Relaxed point defects in SrLaInS3Se (Pmc21)

Each is one defect in a periodic cell, named by the atoms that it adds and removes. Nearby atoms may have rearranged, and its site needn't be the most stable one. Unless it was free, the lattice is the bulk crystal's, which may come from another functional.

One S vacancy (In12La12S35Se12Sr12, charge +2), relaxed in r2SCAN+rVV10:
83
Lattice="0 0 11.6082 12.2076 0 0 0 14.7131 0" pbc="T T T"
S 4.071 14.123 0.118
S 8.139 14.112 0.133
S 12.204 14.125 0.119
In 8.137 9.345 0.61
In 4.079 9.368 0.647
In 12.196 9.369 0.649
S 4.089 5.041 0.736
S 12.19 5.041 0.74
S 8.137 5.063 0.8
La 0.002 2.217 1.212
La 4.067 2.219 1.212
La 8.137 2.239 1.249
Se 2.033 11.166 1.544
Se 6.098 11.155 1.581
Se 10.172 11.154 1.583
La 2.038 6.059 2.413
La 6.102 6.04 2.636
La 10.173 6.04 2.634
S 2.036 0.934 2.826
S 6.089 0.922 2.842
S 10.186 0.922 2.84
S 0.045 8.091 2.946
S 4.025 8.094 2.947
S 8.138 8.122 2.891
Sr 4.075 13.403 3.087
Sr 8.137 13.382 3.107
Sr 12.2 13.403 3.086
Se 0.091 4.112 4.041
Se 3.974 4.118 4.039
Se 8.136 3.878 4.071
Sr 2.035 9.702 4.407
Sr 6.093 9.558 4.48
Sr 10.186 9.557 4.48
In 2.033 2.003 5.128
S 6.091 12.404 5.074
S 10.184 12.403 5.074
S 2.034 12.486 5.053
In 6.161 1.893 5.174
In 10.114 1.897 5.172
S 10.166 6.749 5.604
S 6.116 6.753 5.612
S 0.003 0.666 5.941
S 4.062 0.665 5.941
S 8.137 0.528 5.961
In 8.141 5.397 6.393
In 4.333 5.139 6.501
In 11.946 5.139 6.504
S 0.084 9.612 6.605
S 3.984 9.613 6.602
S 8.139 9.644 6.607
La 0.006 12.484 7.043
La 4.064 12.483 7.044
La 8.139 12.459 7.069
Se 2.035 3.711 7.257
Se 6.185 3.472 7.402
Se 10.094 3.472 7.402
La 6.107 8.704 8.462
La 10.168 8.702 8.464
S 0.045 6.609 8.574
S 4.02 6.61 8.573
La 2.036 8.822 8.603
S 2.035 13.815 8.631
S 8.138 6.607 8.68
S 6.095 13.78 8.654
S 10.182 13.78 8.653
Sr 4.087 1.286 8.927
Sr 12.189 1.286 8.928
Sr 8.138 1.236 8.977
Se 4.088 10.804 9.86
Se 8.143 10.781 9.856
Se 12.187 10.801 9.86
Sr 2.033 5.143 10.197
Sr 6.108 5.164 10.248
Sr 10.169 5.164 10.25
S 2.034 2.31 10.819
S 6.109 2.313 10.867
S 10.167 2.312 10.868
In 6.11 12.738 10.99
In 10.168 12.736 10.988
In 2.034 12.781 10.963
S 2.036 7.935 11.447
S 6.077 7.952 11.418
S 10.2 7.953 11.423

One S vacancy (In12La12S35Se12Sr12, charge -2), relaxed in r2SCAN+rVV10:
83
Lattice="0 0 11.6082 12.2076 0 0 0 14.7131 0" pbc="T T T"
S 0 14.092 0.163
S 4.077 14.086 0.163
S 8.142 14.071 0.187
In 8.139 9.344 0.638
S 0.014 5.066 0.737
S 4.055 5.066 0.733
In 4.077 9.334 0.699
In 12.195 9.337 0.7
S 8.137 5.057 0.765
La 0.005 2.206 1.214
La 4.065 2.209 1.22
La 8.14 2.22 1.227
Se 6.086 11.149 1.622
Se 2.026 11.164 1.609
Se 10.197 11.156 1.62
La 2.04 5.892 2.608
La 6.107 5.958 2.682
La 10.167 5.955 2.686
S 2.036 0.867 2.838
S 6.114 0.875 2.828
S 10.168 0.875 2.828
S 8.134 8.101 2.867
S 0.035 8.026 2.98
S 4.029 8.028 2.979
Sr 4.076 13.401 3.144
Sr 12.203 13.402 3.142
Sr 8.139 13.392 3.155
Se 0.002 3.812 3.856
Se 4.091 3.808 3.863
Se 8.151 3.87 3.971
Sr 6.113 9.494 4.504
Sr 10.158 9.495 4.504
Sr 2.035 9.56 4.484
S 6.097 12.348 5.095
S 10.181 12.348 5.094
S 2.034 12.376 5.084
In 2.035 2.006 5.169
In 6.081 1.971 5.163
In 10.186 1.973 5.16
S 6.203 6.74 5.535
S 10.057 6.753 5.562
S 4.069 0.538 5.881
S 8.137 0.544 5.861
S 12.206 0.544 5.881
In 3.672 5.876 6.098
In 0.335 5.798 6.171
In 8.132 5.316 6.416
S 0.057 9.613 6.635
S 4.01 9.613 6.637
S 8.131 9.693 6.653
La 0.001 12.488 7.073
La 4.071 12.485 7.072
La 8.142 12.515 7.075
Se 6.156 3.513 7.345
Se 10.154 3.524 7.342
Se 2.065 3.422 7.427
La 6.093 8.676 8.491
La 10.177 8.668 8.48
S 2.037 13.823 8.648
S 8.133 6.613 8.709
S 4.036 6.73 8.746
La 2.028 8.778 8.659
S 6.104 13.822 8.658
S 10.178 13.827 8.658
Sr 0.005 1.41 8.807
Sr 4.079 1.398 8.814
Sr 8.143 1.419 8.79
S 0.02 6.739 8.785
Se 4.085 10.834 9.89
Se 8.133 10.819 9.889
Se 12.183 10.838 9.888
Sr 2.034 5.141 10.177
Sr 6.073 5.157 10.219
Sr 10.194 5.155 10.231
S 2.039 2.289 10.847
S 6.114 2.301 10.847
S 10.164 2.297 10.844
In 6.113 12.74 10.989
In 10.175 12.747 10.988
In 2.036 12.769 10.983
S 6.091 7.97 11.429
S 10.184 7.979 11.427
S 2.027 7.962 11.516

One S vacancy (In12La12S35Se12Sr12, charge +1, atomic moments summing to 0.5 μB), relaxed in r2SCAN+rVV10:
83
Lattice="0 0 11.6082 12.2076 0 0 0 14.7131 0" pbc="T T T"
S 4.075 14.12 0.128
S 8.133 14.114 0.137
S 12.197 14.126 0.129
In 8.127 9.342 0.613
S 12.178 5.069 0.73
In 4.069 9.371 0.662
In 12.187 9.365 0.651
S 4.067 5.038 0.762
S 8.124 5.068 0.796
La 4.059 2.211 1.22
La 8.137 2.24 1.234
La 12.206 2.231 1.222
Se 2.021 11.174 1.551
Se 6.084 11.16 1.577
Se 10.172 11.166 1.577
La 2.003 6.009 2.48
La 6.086 6.03 2.648
La 10.157 6.014 2.646
S 2.041 0.907 2.819
S 6.096 0.913 2.828
S 10.168 0.912 2.836
S 0.025 8.077 2.949
S 8.115 8.117 2.885
S 4.008 8.076 2.959
Sr 4.07 13.404 3.11
Sr 8.14 13.382 3.112
Sr 12.202 13.413 3.11
Se 0.073 3.946 3.92
Se 8.096 3.885 4.043
Se 3.944 4.089 4.061
Sr 2.019 9.654 4.434
Sr 6.081 9.538 4.493
Sr 10.161 9.557 4.477
In 2.025 2.007 5.124
S 2.036 12.44 5.069
S 6.102 12.389 5.076
S 10.178 12.395 5.08
In 6.168 1.875 5.172
In 10.177 1.933 5.167
S 10.127 6.79 5.537
S 6.098 6.723 5.612
S 0.019 0.604 5.924
S 4.074 0.62 5.905
S 8.179 0.565 5.968
In 8.173 5.4 6.379
In 12.173 5.379 6.382
In 4.314 5.093 6.536
S 0.063 9.61 6.614
S 3.98 9.616 6.614
S 8.119 9.648 6.623
La -0.001 12.48 7.044
La 4.073 12.482 7.044
La 8.141 12.465 7.067
Se 10.231 3.569 7.313
Se 6.249 3.461 7.392
Se 2.129 3.57 7.351
La 6.087 8.699 8.464
La 10.171 8.703 8.474
S 4.004 6.595 8.587
La 2.019 8.811 8.62
S 2.035 13.806 8.627
S 6.102 13.795 8.636
S 10.18 13.795 8.642
S 8.123 6.613 8.681
S 0.024 6.681 8.688
Sr 0 1.319 8.896
Sr 4.075 1.305 8.902
Sr 8.148 1.262 8.958
Se 4.094 10.82 9.864
Se 8.128 10.794 9.862
Se 12.177 10.821 9.867
Sr 2.014 5.154 10.221
Sr 10.162 5.169 10.236
Sr 6.092 5.166 10.258
S 2.036 2.312 10.85
S 6.099 2.315 10.865
S 10.164 2.32 10.85
In 6.105 12.745 10.974
In 2.03 12.794 10.973
In 10.167 12.751 10.981
S 6.066 7.96 11.406
S 10.175 7.967 11.421
S 2.039 7.957 11.46

One S vacancy (In12La12S35Se12Sr12, charge -1, atomic moments summing to 0.6 μB), relaxed in r2SCAN+rVV10:
83
Lattice="0 0 11.6082 12.2076 0 0 0 14.7131 0" pbc="T T T"
S 0.004 14.104 0.152
S 4.096 14.109 0.161
S 8.158 14.093 0.165
In 4.082 9.346 0.65
In 8.136 9.336 0.623
S 0.007 5.058 0.73
S 4.082 5.072 0.724
In 12.197 9.353 0.678
S 8.13 5.06 0.778
La 0.016 2.218 1.217
La 8.148 2.233 1.24
La 4.08 2.242 1.263
Se 2.039 11.165 1.583
Se 6.108 11.151 1.599
Se 10.187 11.152 1.607
La 2.056 5.956 2.538
La 6.098 5.965 2.682
La 10.181 5.977 2.664
S 2.042 0.892 2.838
S 10.188 0.904 2.837
S 6.125 0.908 2.861
S 4.049 8.069 2.929
S 8.14 8.089 2.876
S 0.04 8.048 2.959
Sr 0.01 13.408 3.129
Sr 4.089 13.416 3.133
Sr 8.149 13.393 3.145
Se 0.077 3.938 3.913
Se 4.053 3.898 3.948
Se 8.17 3.889 4.009
Sr 6.115 9.507 4.491
Sr 10.177 9.496 4.499
Sr 2.043 9.581 4.461
S 2.048 12.397 5.068
S 6.107 12.359 5.09
S 10.198 12.352 5.084
In 10.17 1.898 5.187
In 2.081 2.04 5.154
In 6.12 1.966 5.206
S 6.04 6.733 5.575
S 10.075 6.707 5.593
S 8.151 0.515 5.892
S 0.036 0.577 5.891
S 4.08 0.577 5.911
In 3.414 6.142 6.012
In 8.03 5.343 6.403
In 12.157 5.271 6.42
S 0.067 9.612 6.626
S 4.009 9.633 6.624
S 8.141 9.657 6.629
La 0.018 12.486 7.061
La 4.074 12.497 7.061
La 8.155 12.483 7.074
Se 2.081 3.498 7.407
Se 6.259 3.454 7.407
Se 10.196 3.5 7.359
La 6.088 8.666 8.463
La 10.18 8.671 8.469
S 4.018 6.688 8.65
La 2.033 8.779 8.634
S 8.136 6.606 8.69
S 0.03 6.66 8.69
S 2.048 13.823 8.654
S 6.113 13.806 8.656
S 10.199 13.813 8.652
Sr 0.031 1.385 8.84
Sr 8.15 1.334 8.879
Sr 4.097 1.379 8.855
Se 4.086 10.828 9.871
Se 8.143 10.804 9.864
Se 12.177 10.819 9.873
Sr 2.049 5.14 10.18
Sr 6.078 5.142 10.2
Sr 10.178 5.155 10.247
S 2.06 2.295 10.865
S 6.115 2.297 10.878
S 10.178 2.302 10.856
In 6.125 12.744 10.99
In 10.186 12.736 10.982
In 2.056 12.793 10.994
S 6.094 7.964 11.4
S 10.19 7.966 11.42
S 2.022 7.949 11.487

One Se vacancy (In12La12S36Se11Sr12, charge +2), relaxed in r2SCAN+rVV10:
83
Lattice="0 0 11.6082 12.2076 0 0 0 14.7131 0" pbc="T T T"
S 0.003 14.116 0.075
S 4.067 14.113 0.071
S 8.14 14.123 0.118
In 8.141 9.343 0.584
In 4.083 9.365 0.624
In 12.194 9.366 0.623
S 8.14 5.05 0.817
S 4.074 5.027 0.876
S 12.204 5.028 0.879
La 4.073 2.192 1.199
La 12.206 2.194 1.2
La 8.138 2.221 1.296
Se 2.035 11.16 1.56
Se 6.102 11.166 1.559
Se 10.174 11.166 1.557
La 6.131 6.065 2.637
La 10.147 6.067 2.638
S 2.037 0.779 2.682
La 2.037 6.033 2.7
S 6.063 0.906 2.86
S 10.215 0.905 2.857
S 0.004 8.113 2.906
S 4.068 8.113 2.908
S 8.139 8.153 2.864
Sr 4.078 13.3 3.017
Sr 12.198 13.302 3.02
Sr 8.137 13.396 3.084
Se 8.148 3.927 4.064
Se 0.126 3.867 4.165
Se 3.962 3.869 4.165
Sr 2.035 9.547 4.492
Sr 6.108 9.61 4.455
Sr 10.172 9.609 4.453
In 2.031 1.87 4.915
S 2.034 12.415 5.041
S 6.082 12.46 5.056
S 10.19 12.457 5.055
In 6.073 1.961 5.183
In 10.185 1.955 5.182
S 6.212 6.819 5.546
S 10.075 6.819 5.548
S 2.04 6.67 5.693
S 8.13 0.641 5.955
S 0.081 0.709 6.03
S 3.976 0.713 6.038
In 4.26 5.526 6.335
In 12.027 5.526 6.335
In 8.144 5.313 6.45
S 4.076 9.635 6.613
S 12.202 9.638 6.612
S 8.141 9.677 6.615
La 0.009 12.477 7.037
La 4.06 12.474 7.037
La 8.136 12.493 7.026
Se 6.037 3.58 7.374
Se 10.255 3.579 7.371
La 2.034 8.703 8.476
La 6.114 8.704 8.481
La 10.168 8.7 8.48
S 2.035 13.782 8.64
S 6.124 13.778 8.627
S 10.151 13.779 8.627
S 0.012 6.546 8.671
S 4.059 6.547 8.67
S 8.139 6.588 8.689
Sr 8.137 1.293 8.939
Sr 4.136 1.185 9.012
Sr 12.141 1.186 9.009
Se 4.081 10.788 9.843
Se 12.199 10.787 9.842
Se 8.142 10.788 9.858
Sr 10.175 5.15 10.29
Sr 6.102 5.152 10.291
Sr 2.035 5.276 10.392
S 2.034 2.411 10.682
S 6.128 2.309 10.889
S 10.15 2.307 10.889
In 2.034 12.699 10.949
In 6.122 12.733 10.963
In 10.161 12.734 10.962
S 6.094 7.944 11.417
S 10.189 7.942 11.414
S 2.037 8.002 11.422

One Se vacancy (In12La12S36Se11Sr12, charge -2), relaxed in r2SCAN+rVV10:
83
Lattice="0 0 11.6082 12.2076 0 0 0 14.7131 0" pbc="T T T"
S 0.012 14.124 0.128
S 4.068 14.136 0.119
S 8.153 14.113 0.136
In 4.051 9.366 0.615
In 8.12 9.352 0.606
In 12.183 9.381 0.625
S 0.018 5.087 0.721
S 4.029 5.074 0.79
S 8.103 5.057 0.765
La 0.04 2.245 1.238
La 4.058 2.227 1.258
La 8.142 2.24 1.285
Se 2.031 11.198 1.593
Se 6.081 11.176 1.581
Se 10.164 11.169 1.577
La 10.144 6.042 2.555
La 2.011 5.977 2.675
La 6.074 6.001 2.688
S 6.135 0.867 2.827
S 10.192 0.9 2.816
S 2.032 0.99 2.869
S 4.035 8.112 2.879
S 8.113 8.135 2.877
S 12.195 8.116 2.872
Sr 8.149 13.389 3.102
Sr 0.038 13.471 3.149
Sr 4.057 13.462 3.138
Se 4.357 3.834 3.892
Se 12.05 3.999 3.861
Se 8.25 3.913 4.044
Sr 2.01 9.511 4.492
Sr 6.076 9.488 4.506
Sr 10.156 9.558 4.452
S 6.124 12.35 5.045
S 10.163 12.366 5.036
S 2.056 12.37 5.057
In 10.231 1.942 5.183
In 6.126 1.974 5.188
In 2.05 2.23 5.411
S 1.933 6.641 5.547
S 5.931 6.684 5.628
S 10.017 6.807 5.555
S 12.138 0.461 5.936
S 8.189 0.586 5.922
S 4.195 0.54 5.999
In 12.031 5.508 6.242
In 7.978 5.439 6.354
In 3.845 4.938 6.642
S 4.039 9.673 6.619
S 8.13 9.66 6.612
S 12.176 9.653 6.607
La 0.006 12.501 7.024
La 4.089 12.514 7.038
La 8.146 12.479 7.018
Se 10.571 3.558 7.38
Se 6.545 3.45 7.499
La 2.04 8.721 8.492
La 6.076 8.677 8.472
La 10.16 8.706 8.47
S 12.205 6.622 8.633
S 2.053 13.804 8.645
S 8.148 6.621 8.677
S 6.137 13.765 8.678
S 10.169 13.757 8.659
S 4.052 6.775 8.813
Sr 12.177 1.235 8.901
Sr 4.154 1.282 8.905
Sr 8.168 1.244 8.966
Se 4.055 10.832 9.86
Se 8.144 10.787 9.85
Se 12.19 10.811 9.85
Sr 10.171 5.133 10.211
Sr 6.073 5.163 10.236
Sr 2.047 5.26 10.26
S 2.044 2.396 10.667
S 6.115 2.307 10.89
S 10.173 2.297 10.871
In 2.047 12.746 10.979
In 6.107 12.744 11.006
In 10.184 12.735 10.986
S 1.994 8.016 11.417
S 6.093 7.984 11.407
S 10.163 7.956 11.402

One Se vacancy (In12La12S36Se11Sr12, charge +1, atomic moments summing to 0.6 μB), loosely relaxed in r2SCAN+rVV10:
83
Lattice="0 0 11.6082 12.2076 0 0 0 14.7131 0" pbc="T T T"
S 0.012 14.126 0.1
S 4.066 14.123 0.098
S 8.141 14.119 0.128
In 8.14 9.335 0.583
In 4.076 9.364 0.621
In 12.198 9.367 0.621
S 0.007 5.045 0.82
S 4.061 5.044 0.818
S 8.139 5.047 0.806
La 0.009 2.215 1.237
La 4.063 2.214 1.238
La 8.138 2.226 1.29
Se 2.034 11.167 1.566
Se 6.095 11.165 1.563
Se 10.181 11.167 1.561
La 6.116 6.049 2.628
La 10.16 6.046 2.631
La 2.036 6.01 2.677
S 2.037 0.912 2.844
S 6.085 0.896 2.848
S 10.195 0.898 2.85
S 0.006 8.109 2.895
S 4.062 8.111 2.897
S 8.139 8.147 2.859
Sr 0.012 13.369 3.075
Sr 4.06 13.368 3.073
Sr 8.138 13.383 3.085
Se 4.128 3.964 4.045
Se 12.155 3.963 4.045
Se 8.136 3.933 4.071
Sr 6.108 9.597 4.446
Sr 10.171 9.597 4.445
Sr 2.035 9.528 4.49
S 2.037 12.387 5.055
S 6.103 12.428 5.055
S 10.175 12.428 5.053
In 6.086 1.947 5.176
In 10.193 1.936 5.182
In 2.037 2.001 5.196
S 6.212 6.84 5.572
S 10.069 6.838 5.569
S 2.036 6.623 5.655
S 4.088 0.595 6.009
S 8.137 0.638 5.973
S 12.195 0.592 6.008
In 4.26 5.499 6.303
In 12.02 5.499 6.303
In 8.141 5.324 6.435
S 4.07 9.63 6.607
S 12.206 9.63 6.607
S 8.14 9.676 6.614
La -0.001 12.475 7.038
La 4.074 12.475 7.039
La 8.14 12.488 7.032
Se 6.019 3.579 7.369
Se 10.267 3.576 7.366
La 2.033 8.7 8.472
La 6.11 8.692 8.464
La 10.167 8.692 8.465
S 0.011 6.548 8.643
S 4.054 6.548 8.644
S 2.036 13.776 8.643
S 8.138 6.582 8.688
S 6.129 13.765 8.656
S 10.151 13.766 8.657
Sr 4.133 1.191 8.984
Sr 12.147 1.192 8.984
Sr 8.138 1.282 8.953
Se 4.074 10.786 9.841
Se 12.201 10.787 9.839
Se 8.136 10.773 9.855
Sr 6.096 5.147 10.279
Sr 10.178 5.145 10.278
Sr 2.033 5.256 10.346
S 2.036 2.39 10.697
S 6.119 2.303 10.889
S 10.159 2.302 10.889
In 2.039 12.717 10.965
In 6.115 12.732 10.983
In 10.172 12.738 10.985
S 6.088 7.948 11.403
S 10.193 7.949 11.399
S 2.034 7.997 11.406

One Se vacancy (In12La12S36Se11Sr12, charge -1, atomic moments summing to 0.6 μB), loosely relaxed in r2SCAN+rVV10:
83
Lattice="0 0 11.6082 12.2076 0 0 0 14.7131 0" pbc="T T T"
S 0.019 14.131 0.125
S 4.072 14.133 0.111
S 8.156 14.115 0.132
In 4.052 9.369 0.615
In 8.12 9.35 0.602
In 12.173 9.382 0.622
S 4.02 5.079 0.78
S 8.112 5.052 0.779
S 12.205 5.077 0.756
La 0.039 2.242 1.25
La 4.072 2.233 1.254
La 8.144 2.235 1.295
Se 2.026 11.191 1.587
Se 6.088 11.167 1.576
Se 10.166 11.175 1.577
La 6.081 6.022 2.648
La 10.144 6.034 2.595
La 2.014 6.012 2.656
S 6.133 0.855 2.829
S 10.206 0.909 2.841
S 2.053 0.998 2.907
S 4.037 8.124 2.879
S 8.121 8.137 2.878
S 12.186 8.12 2.876
Sr 4.064 13.436 3.119
Sr 8.157 13.39 3.1
Sr 0.048 13.461 3.139
Se 4.387 3.842 3.856
Se 12.156 3.997 3.933
Se 8.269 3.909 4.071
Sr 2.006 9.525 4.489
Sr 6.077 9.502 4.499
Sr 10.154 9.576 4.458
S 2.06 12.378 5.061
S 6.121 12.366 5.05
S 10.185 12.403 5.051
In 6.129 1.962 5.171
In 10.248 1.954 5.198
In 2.118 2.189 5.368
S 1.939 6.664 5.562
S 5.91 6.68 5.614
S 10.007 6.812 5.566
S 8.194 0.6 5.929
S 0.027 0.546 5.952
S 4.16 0.56 5.992
In 12.016 5.517 6.263
In 7.96 5.425 6.361
In 3.853 5.004 6.495
S 4.034 9.659 6.616
S 8.116 9.654 6.615
S 12.177 9.654 6.615
La 0.015 12.5 7.032
La 4.09 12.495 7.044
La 8.147 12.481 7.029
Se 10.525 3.556 7.397
Se 6.385 3.47 7.463
La 2.031 8.7 8.483
La 6.063 8.651 8.461
La 10.151 8.702 8.474
S 12.196 6.609 8.636
S 2.054 13.797 8.65
S 8.133 6.599 8.672
S 4.028 6.655 8.72
S 6.14 13.77 8.67
S 10.17 13.771 8.654
Sr 4.152 1.25 8.936
Sr 12.171 1.234 8.938
Sr 8.162 1.284 8.939
Se 4.057 10.806 9.85
Se 8.13 10.781 9.848
Se 12.189 10.812 9.849
Sr 10.164 5.134 10.231
Sr 6.067 5.156 10.247
Sr 2.022 5.252 10.281
S 2.047 2.39 10.689
S 6.124 2.305 10.893
S 10.17 2.297 10.889
In 2.047 12.737 10.978
In 6.116 12.742 11.002
In 10.186 12.741 10.986
S 1.994 8.007 11.42
S 6.084 7.969 11.404
S 10.159 7.952 11.399

One Sr vacancy (In12La12S36Se12Sr11, charge -2), relaxed in r2SCAN+rVV10:
83
Lattice="0 0 11.6082 12.2076 0 0 0 14.7131 0" pbc="T T T"
S 0.003 14.145 0.052
S 4.065 14.125 0.121
S 8.141 14.127 0.122
In 0.005 9.366 0.563
In 4.041 9.375 0.592
In 8.167 9.372 0.588
S 0 4.972 0.835
S 4.074 5.064 0.801
S 8.136 5.063 0.803
La 0.003 2.077 1.334
La 4.069 2.235 1.276
La 8.134 2.234 1.279
Se 2.092 11.106 1.489
Se 10.113 11.105 1.485
Se 6.1 11.181 1.564
La 2.033 6.007 2.66
La 6.107 6.039 2.662
La 10.181 6.009 2.663
S 0.003 8.105 2.844
S 6.101 0.88 2.851
S 2.089 0.957 2.887
S 10.121 0.955 2.884
S 4.06 8.11 2.877
S 8.15 8.112 2.877
Sr 3.978 13.385 3.093
Sr 8.227 13.385 3.09
Se 4.115 3.962 4.032
Se 8.113 3.954 4.037
Se 0.006 3.949 4.065
Sr 2.018 9.593 4.44
Sr 6.105 9.57 4.443
Sr 10.194 9.593 4.437
S 6.103 12.414 5.045
S 2.1 12.398 5.084
S 10.101 12.398 5.085
In 2.02 1.92 5.199
In 10.16 1.931 5.193
In 6.093 1.962 5.168
S 2.037 6.767 5.59
S 6.107 6.769 5.616
S 10.177 6.768 5.592
S 4.081 0.608 5.966
S 8.111 0.611 5.968
S 12.195 0.683 6.065
In 0.003 5.36 6.404
In 4.069 5.365 6.414
In 8.144 5.366 6.414
S 4.076 9.62 6.58
S 8.135 9.623 6.577
S 0 9.664 6.584
La 12.206 12.554 6.88
La 4.074 12.456 7.045
La 8.133 12.458 7.048
Se 2.068 3.559 7.37
Se 6.107 3.558 7.376
Se 10.146 3.564 7.373
La 2.032 8.702 8.444
La 6.108 8.686 8.437
La 10.177 8.703 8.445
S 2.047 13.785 8.631
S 10.16 13.781 8.636
S -0.001 6.589 8.673
S 4.06 6.595 8.693
S 8.148 6.594 8.692
S 6.102 13.825 8.66
Sr 4.063 1.311 8.927
Sr 8.143 1.31 8.928
Sr 12.205 1.254 9.012
Se 0.004 10.777 9.804
Se 4.104 10.784 9.787
Se 8.103 10.778 9.786
Sr 2.021 5.141 10.282
Sr 10.186 5.143 10.283
Sr 6.104 5.173 10.276
S 2.044 2.304 10.896
S 6.103 2.328 10.871
S 10.161 2.304 10.901
In 2.014 12.77 10.979
In 6.103 12.752 10.979
In 10.197 12.779 10.988
S 2.03 7.929 11.365
S 10.187 7.932 11.369
S 6.104 7.985 11.41

One La vacancy (In12La11S36Se12Sr12, charge -3), relaxed in r2SCAN+rVV10:
83
Lattice="0 0 11.6082 12.2076 0 0 0 14.7131 0" pbc="T T T"
S 2.035 7.928 0.036
S 8.138 14.057 0.084
S 0.015 14.173 0.136
S 4.054 14.173 0.135
In 8.139 9.384 0.618
In 0.016 9.369 0.651
In 4.052 9.371 0.651
S 8.137 5.036 0.791
S 4.084 5.072 0.766
S 12.193 5.073 0.768
La 0.006 2.241 1.219
La 4.06 2.242 1.22
La 8.139 2.192 1.224
Se 2.031 11.226 1.62
Se 6.128 11.178 1.658
Se 10.143 11.179 1.66
La 6.095 6.045 2.63
La 10.18 6.045 2.629
La 2.036 6.104 2.556
S 2.034 0.885 2.813
S 6.097 0.866 2.787
S 10.18 0.864 2.789
S 8.137 8.116 2.879
S 4.087 8.157 2.954
S 12.188 8.153 2.954
Sr 0.004 13.354 3.1
Sr 4.065 13.355 3.099
Sr 8.136 13.362 3.09
Se 4.108 3.861 4.001
Se 8.136 3.878 3.989
Se 12.16 3.864 4.001
Sr 6.128 9.585 4.507
Sr 10.146 9.587 4.505
Sr 2.032 9.417 4.79
In 6.094 1.945 5.114
In 10.181 1.943 5.116
In 2.037 1.956 5.134
S 2.036 12.349 5.08
S 6.12 12.448 5.081
S 10.153 12.452 5.078
S 2.035 6.571 5.443
S 6.13 6.699 5.523
S 10.144 6.701 5.525
S 0.006 0.57 5.894
S 4.064 0.568 5.893
S 8.137 0.582 5.869
In 8.137 5.348 6.401
In 4.082 5.365 6.409
In 12.191 5.364 6.406
S 4.206 9.716 6.645
S 12.067 9.717 6.646
S 8.137 9.641 6.661
La 0.003 12.453 7.073
La 4.064 12.451 7.076
La 8.139 12.481 7.069
Se 2.035 3.481 7.34
Se 6.126 3.494 7.333
Se 10.15 3.493 7.335
La 6.001 8.69 8.498
La 10.272 8.687 8.493
S 4.159 6.523 8.625
S 12.114 6.52 8.624
S 6.106 13.858 8.611
S 10.171 13.861 8.613
S 8.136 6.606 8.66
S 2.034 13.839 8.651
Sr 8.136 1.334 8.85
Sr 4.059 1.349 8.875
Sr 0.01 1.351 8.875
Se 8.141 10.783 9.864
Se 4.187 10.944 9.986
Se 12.091 10.942 9.985
Sr 6.117 5.156 10.244
Sr 10.157 5.156 10.245
Sr 2.034 5.373 10.171
S 6.111 2.309 10.844
S 10.164 2.308 10.842
S 2.034 2.433 10.825
In 2.035 12.739 10.98
In 6.046 12.71 10.956
In 10.233 12.708 10.955
S 6.096 7.96 11.456
S 10.183 7.96 11.453

One In vacancy (In11La12S36Se12Sr12, charge -3), relaxed in r2SCAN+rVV10:
83
Lattice="0 0 11.6082 12.2076 0 0 0 14.7131 0" pbc="T T T"
S 8.132 14.114 0.121
S 4.067 14.198 0.139
S 12.205 14.196 0.14
In 8.139 9.346 0.572
In 0.066 9.444 0.613
In 4.002 9.445 0.617
S 4.072 5.02 0.802
S 12.203 5.021 0.801
S 8.137 5.058 0.795
La 4.085 2.135 1.231
La 12.188 2.135 1.231
La 8.137 2.213 1.243
Se 6.142 11.178 1.58
Se 10.134 11.179 1.581
Se 2.032 11.069 1.654
La 2.034 6.014 2.64
La 6.101 6.033 2.64
La 10.176 6.033 2.638
S 2.034 0.896 2.883
S 6.123 0.887 2.871
S 10.153 0.886 2.87
S 4.079 8.078 2.883
S 8.137 8.127 2.885
S 12.195 8.079 2.882
Sr 0.03 13.313 2.986
Sr 4.039 13.313 2.983
Sr 8.136 13.359 3.092
Se 4.082 3.914 4.032
Se 8.138 3.92 4.02
Se 12.19 3.917 4.031
Sr 2.034 9.561 4.443
Sr 6.084 9.564 4.464
Sr 10.189 9.562 4.464
S 2.036 12.415 5.039
S 6.088 12.413 5.064
S 10.185 12.412 5.063
In 2.035 1.915 5.213
In 6.112 1.968 5.172
In 10.165 1.968 5.171
S 2.035 6.729 5.563
S 6.107 6.748 5.59
S 10.17 6.745 5.59
S 4.104 0.634 5.976
S 8.139 0.605 5.955
S 12.173 0.634 5.976
In 0.008 5.352 6.402
In 4.061 5.353 6.401
In 8.137 5.355 6.421
S 0.016 9.664 6.604
S 4.051 9.664 6.605
S 8.136 9.651 6.583
La 8.137 12.475 7.045
La 0.054 12.523 7.085
La 4.018 12.523 7.087
Se 2.038 3.543 7.376
Se 6.117 3.56 7.374
Se 10.164 3.562 7.372
La 6.097 8.722 8.481
La 10.179 8.724 8.48
La 2.035 8.78 8.528
S 2.035 13.807 8.543
S 6.132 13.803 8.639
S 10.145 13.803 8.639
S 0.012 6.61 8.667
S 4.054 6.609 8.666
S 8.137 6.601 8.693
Sr 8.136 1.323 8.906
Sr 0.039 1.197 9.007
Sr 4.028 1.197 9.007
Se 4.177 10.726 9.819
Se 12.106 10.725 9.817
Se 8.141 10.757 9.819
Sr 2.034 5.168 10.266
Sr 6.09 5.189 10.276
Sr 10.183 5.189 10.276
S 6.137 2.356 10.848
S 10.137 2.356 10.847
S 2.033 2.35 10.878
In 5.996 12.848 11.023
In 10.271 12.853 11.026
S 2.036 7.933 11.407
S 6.077 7.958 11.456
S 10.202 7.958 11.455
